Relaxed structures: I41/a CaZnF4(112) on Fm-3m GeTe(111)

2 cells of CaZnF4(112) on 6 of GeTe(111), with [1-10] along [1-21]; the film is strained by −1.7% and −4.5% in the plane and +3.9% along its normal. The learned potential PET-MAD placed the film on the substrate, for up to three pairs of terminations. DFT then relaxed up to 6 Å on each side of the interface, with the rest of the substrate held and the rest of the film rigid, and the same atoms of each slab alone.

The interface (24 Ca, 96 F, 42 Ge, 42 Te and 24 Zn atoms), relaxed in r2SCAN+rVV10:
228
Lattice="0 7.2808 0 -12.6107 0 0 0 0 57.6" pbc="T T F"
Ge -10.495 6.057 7.019
Ge -6.291 6.057 7.019
Ge -2.088 6.057 7.019
Te -10.505 1.146 8.409
Te -6.301 1.146 8.409
Te -2.098 1.146 8.409
Te -12.596 4.823 8.39
Te -8.393 4.823 8.39
Te -4.189 4.823 8.39
Ge -12.603 0.042 9.944
Ge -8.399 0.042 9.944
Ge -4.196 0.042 9.944
Ge -10.504 3.708 10.461
Ge -6.301 3.708 10.461
Ge -2.097 3.708 10.461
Te -12.607 2.41 11.926
Te -8.403 2.41 11.926
Te -4.2 2.41 11.926
Te -10.508 6.015 12.012
Te -6.304 6.015 12.012
Te -2.101 6.015 12.012
Ge -10.509 1.214 13.693
Ge -6.305 1.214 13.693
Ge -2.102 1.214 13.693
Ge -8.407 4.854 13.693
Ge -4.204 4.854 13.693
Ge 0 4.854 13.693
Te -8.407 0 15.409
Te -4.204 0 15.409
Te 0 0 15.409
Te -10.509 3.64 15.409
Te -6.305 3.64 15.409
Te -2.102 3.64 15.409
Ge -8.407 2.427 17.125
Ge -4.204 2.427 17.125
Ge 0 2.427 17.125
Ge -10.509 6.067 17.125
Ge -6.305 6.067 17.125
Ge -2.102 6.067 17.125
Te -10.509 1.214 18.842
Te -6.305 1.214 18.842
Te -2.102 1.214 18.842
Te -8.407 4.854 18.842
Te -4.204 4.854 18.842
Te 0 4.854 18.842
Ge -8.407 0 20.558
Ge -4.204 0 20.558
Ge 0 0 20.558
Ge -10.509 3.64 20.558
Ge -6.305 3.64 20.558
Ge -2.102 3.64 20.558
Te -8.407 2.427 22.274
Te -4.204 2.427 22.274
Te 0 2.427 22.274
Te -10.509 6.067 22.274
Te -6.305 6.067 22.274
Te -2.102 6.067 22.274
Ge -10.509 1.214 23.99
Ge -6.305 1.214 23.99
Ge -2.102 1.214 23.99
Ge -8.407 4.854 23.99
Ge -4.204 4.854 23.99
Ge 0 4.854 23.99
Te -12.596 0.04 25.734
Te -4.219 0.008 25.714
Te -8.431 0.051 25.738
Te -10.492 3.695 25.694
Te -6.326 3.656 25.651
Te -2.114 3.67 25.667
Ge -6.271 5.98 27.158
Ge -2.091 6.037 27.16
Ge -10.557 6.1 27.236
Ge -4.201 2.37 27.634
Ge -12.548 2.399 27.692
Ge -8.449 2.351 27.73
Te -4.294 4.912 29.02
Te -6.298 1.202 29.228
Te -10.524 1.261 29.234
Te -2.088 1.26 29.198
Te -12.595 4.958 29.194
Te -8.337 4.803 29.445
Ge -2.188 3.678 30.34
Ge -6.143 3.516 30.52
Ge -10.59 3.728 30.667
F -10.282 5.729 32
F -4.031 5.6 32.156
F -4.031 1.529 32.431
F -8.146 3.119 32.403
F -10.415 1.511 32.591
F -1.282 2.914 32.658
F -7.614 7.219 32.71
F -1.285 7.184 32.778
Zn -5.338 3.31 32.948
Zn -11.706 3.155 33.176
Ca -5.373 7.029 33.211
Zn -8.583 1.5 33.332
Ca -2.216 5.115 33.308
Ca -8.554 5.17 33.327
Ca -11.659 6.975 33.285
Zn -2.338 1.435 33.383
F -12.554 4.911 33.411
F -6.306 4.936 33.534
F -6.138 1.837 34
F -3.763 3.625 34.082
F -10.16 3.814 34.192
F -12.284 1.674 34.28
F -9.682 6.915 34.429
F -3.4 6.938 34.406
F -8.5 1.896 35.226
F -2.175 1.827 35.281
F -5.903 6.822 35.526
F -8.273 5.049 35.642
F -1.979 5.008 35.586
F -12.179 6.708 35.586
F -5.696 3.652 36.121
F -12.02 3.602 36.159
Zn -3.43 7.013 36.342
Ca -6.588 1.6 36.412
Ca -9.779 3.41 36.432
Ca -3.469 3.41 36.408
Zn -9.717 6.966 36.362
Ca -0.253 1.524 36.474
Zn -6.574 5.308 36.536
Zn -0.317 5.231 36.564
F -10.628 1.316 36.812
F -4.359 1.351 36.776
F -10.392 5.446 37.315
F -4.114 5.471 37.262
F -1.747 7.225 37.27
F -8.026 7.278 37.258
F -7.856 3.17 37.619
F -1.55 3.17 37.619
F -6.523 5.477 38.449
F -0.218 5.477 38.449
F -12.606 1.367 38.791
F -6.301 1.367 38.791
F -10.274 3.185 38.778
F -3.968 3.185 38.778
F -10.024 0.007 39.28
F -3.719 0.007 39.28
Zn -7.771 3.365 39.531
Zn -1.466 3.365 39.531
Ca -10.909 5.219 39.642
Ca -4.603 5.219 39.642
Ca -7.792 7.068 39.612
Ca -1.486 7.068 39.612
Zn -10.935 1.642 39.723
Zn -4.63 1.642 39.723
F -8.675 5.003 39.974
F -2.37 5.003 39.974
F -8.418 1.818 40.479
F -2.113 1.818 40.479
F -12.4 3.637 40.459
F -6.095 3.637 40.459
F -12.174 6.81 40.805
F -5.868 6.81 40.805
F -10.841 1.837 41.634
F -4.535 1.837 41.634
F -10.619 5.007 41.976
F -4.313 5.007 41.976
F -8.286 6.826 41.964
F -1.981 6.826 41.964
F -8.037 3.647 42.465
F -1.731 3.647 42.465
Zn -12.089 7.005 42.717
Zn -5.784 7.005 42.717
Ca -8.921 1.579 42.828
Ca -2.616 1.579 42.828
Ca -12.109 3.428 42.797
Ca -5.804 3.428 42.797
Zn -8.947 5.282 42.908
Zn -2.642 5.282 42.908
F -6.688 1.363 43.159
F -0.383 1.363 43.159
F -10.413 7.277 43.644
F -4.107 7.277 43.644
F -6.43 5.459 43.665
F -0.125 5.459 43.665
F -10.186 3.17 43.99
F -3.881 3.17 43.99
F -8.853 5.477 44.82
F -2.548 5.477 44.82
F -6.383 3.213 45.109
F -0.078 3.213 45.109
F -8.648 1.429 45.227
F -2.343 1.429 45.227
F -12.384 0.005 45.625
F -6.079 0.005 45.625
Zn -10.05 3.381 45.885
Zn -3.745 3.381 45.885
Ca -10.126 7.11 45.962
Ca -3.82 7.11 45.962
Zn -6.903 1.671 46.128
Zn -0.598 1.671 46.128
Ca -6.937 5.219 46.051
Ca -0.632 5.219 46.051
F -10.982 5.005 46.363
F -4.677 5.005 46.363
F -10.966 1.947 46.805
F -4.66 1.947 46.805
F -8.438 3.607 46.907
F -2.132 3.607 46.907
F -8.249 6.698 47.23
F -1.944 6.698 47.23
F -7.058 1.614 48.063
F -0.752 1.614 48.063
F -10.765 7.016 48.116
F -4.46 7.016 48.116
F -6.574 4.813 48.326
F -0.269 4.813 48.326
F -10.475 3.651 49.082
F -4.17 3.651 49.082
Zn -11.19 5.441 49.102
Zn -4.885 5.441 49.102
Zn -8.023 7.134 49.128
Zn -1.718 7.134 49.128
Ca -8.184 3.472 49.233
Ca -1.878 3.472 49.233
Ca -11.397 1.607 49.26
Ca -5.091 1.607 49.26
F -9.141 1.357 49.709
F -2.836 1.357 49.709
F -9.107 5.636 49.791
F -2.802 5.636 49.791
F -12.538 6.884 49.947
F -6.233 6.884 49.947
F -6.516 2.785 50.443
F -0.21 2.785 50.443

The strained slab of I41/a CaZnF4(112) alone (24 Ca, 96 F and 24 Zn atoms), relaxed in r2SCAN+rVV10:
144
Lattice="0 7.2808 0 -12.6107 0 0 0 0 32" pbc="T T F"
F -10.221 5.854 6.794
F -3.916 5.854 6.794
F -10.492 1.745 7.295
F -4.186 1.744 7.295
F -7.598 0.002 7.521
F -1.292 0.002 7.521
F -7.625 3.001 7.454
F -1.32 3 7.454
Ca -8.554 5.171 7.99
Ca -2.248 5.171 7.989
Ca -11.643 7.029 7.968
Ca -5.337 7.029 7.967
Zn -8.708 1.502 8.112
Zn -2.402 1.502 8.112
F -12.565 4.992 8.145
F -6.26 4.992 8.147
Zn -11.856 3.206 8.152
Zn -5.551 3.206 8.153
F -10.156 3.823 8.899
F -3.85 3.822 8.898
F -12.281 1.616 9.103
F -5.976 1.615 9.103
F -9.675 7.019 9.167
F -3.37 7.019 9.166
F -8.482 1.941 10.004
F -2.177 1.94 10.004
F -8.294 5.026 10.311
F -1.988 5.025 10.31
F -12.076 6.687 10.418
F -5.771 6.688 10.418
F -12.055 3.634 10.845
F -5.75 3.634 10.845
Zn -9.829 6.969 11.107
Zn -3.524 6.969 11.107
Ca -9.794 3.419 11.179
Ca -3.489 3.419 11.179
Ca -6.607 1.527 11.263
Ca -0.302 1.527 11.262
Zn -6.685 5.253 11.337
Zn -0.38 5.253 11.337
F -10.655 1.355 11.593
F -4.349 1.355 11.593
F -8.084 7.209 11.998
F -1.779 7.208 11.998
F -10.346 5.421 12.115
F -4.04 5.421 12.115
F -7.876 3.159 12.4
F -1.571 3.159 12.4
F -6.543 5.467 13.23
F -0.238 5.467 13.23
F -6.321 1.356 13.572
F -0.016 1.356 13.572
F -10.293 3.175 13.559
F -3.988 3.175 13.559
F -10.044 7.277 14.061
F -3.739 7.277 14.061
Zn -7.791 3.354 14.313
Zn -1.486 3.354 14.313
Ca -10.929 5.209 14.424
Ca -4.623 5.209 14.424
Ca -7.812 7.057 14.393
Ca -1.506 7.057 14.393
Zn -10.955 1.631 14.504
Zn -4.65 1.631 14.504
F -8.695 4.993 14.755
F -2.39 4.993 14.755
F -12.42 3.627 15.24
F -6.115 3.627 15.24
F -8.438 1.808 15.261
F -2.133 1.808 15.261
F -12.194 6.8 15.586
F -5.888 6.8 15.586
F -10.861 1.826 16.415
F -4.555 1.826 16.415
F -8.306 6.815 16.745
F -2.001 6.815 16.745
F -10.639 4.997 16.758
F -4.333 4.997 16.758
F -8.057 3.637 17.247
F -1.751 3.637 17.247
Zn -12.109 6.995 17.498
Zn -5.804 6.995 17.498
Ca -8.941 1.568 17.609
Ca -2.636 1.568 17.609
Ca -12.129 3.417 17.579
Ca -5.824 3.417 17.579
Zn -8.968 5.272 17.689
Zn -2.662 5.272 17.689
F -6.708 1.352 17.941
F -0.403 1.352 17.941
F -6.45 5.448 18.446
F -0.145 5.448 18.446
F -10.433 7.267 18.426
F -4.128 7.267 18.426
F -10.206 3.159 18.771
F -3.901 3.159 18.771
F -8.873 5.467 19.601
F -2.568 5.467 19.601
F -6.403 3.202 19.891
F -0.098 3.202 19.891
F -8.668 1.418 20.008
F -2.363 1.418 20.008
F -12.404 7.275 20.407
F -6.099 7.275 20.407
Zn -10.07 3.37 20.666
Zn -3.765 3.37 20.666
Ca -10.146 7.1 20.743
Ca -3.84 7.1 20.743
Ca -6.957 5.208 20.832
Ca -0.652 5.208 20.832
Zn -6.923 1.66 20.909
Zn -0.618 1.66 20.909
F -11.002 4.994 21.144
F -4.697 4.994 21.144
F -10.986 1.937 21.586
F -4.68 1.937 21.586
F -8.458 3.596 21.688
F -2.152 3.596 21.688
F -8.269 6.687 22.011
F -1.964 6.687 22.011
F -7.078 1.603 22.845
F -0.772 1.603 22.845
F -10.785 7.006 22.897
F -4.48 7.006 22.897
F -6.594 4.803 23.107
F -0.289 4.803 23.107
F -10.495 3.64 23.863
F -4.19 3.64 23.863
Zn -11.21 5.431 23.883
Zn -4.905 5.431 23.883
Zn -8.043 7.123 23.909
Zn -1.738 7.123 23.909
Ca -11.417 1.596 24.041
Ca -5.111 1.596 24.041
Ca -8.204 3.461 24.014
Ca -1.898 3.461 24.014
F -9.161 1.346 24.49
F -2.856 1.346 24.49
F -9.127 5.625 24.572
F -2.822 5.625 24.572
F -12.558 6.873 24.729
F -6.253 6.873 24.729
F -6.536 2.774 25.225
F -0.231 2.774 25.225
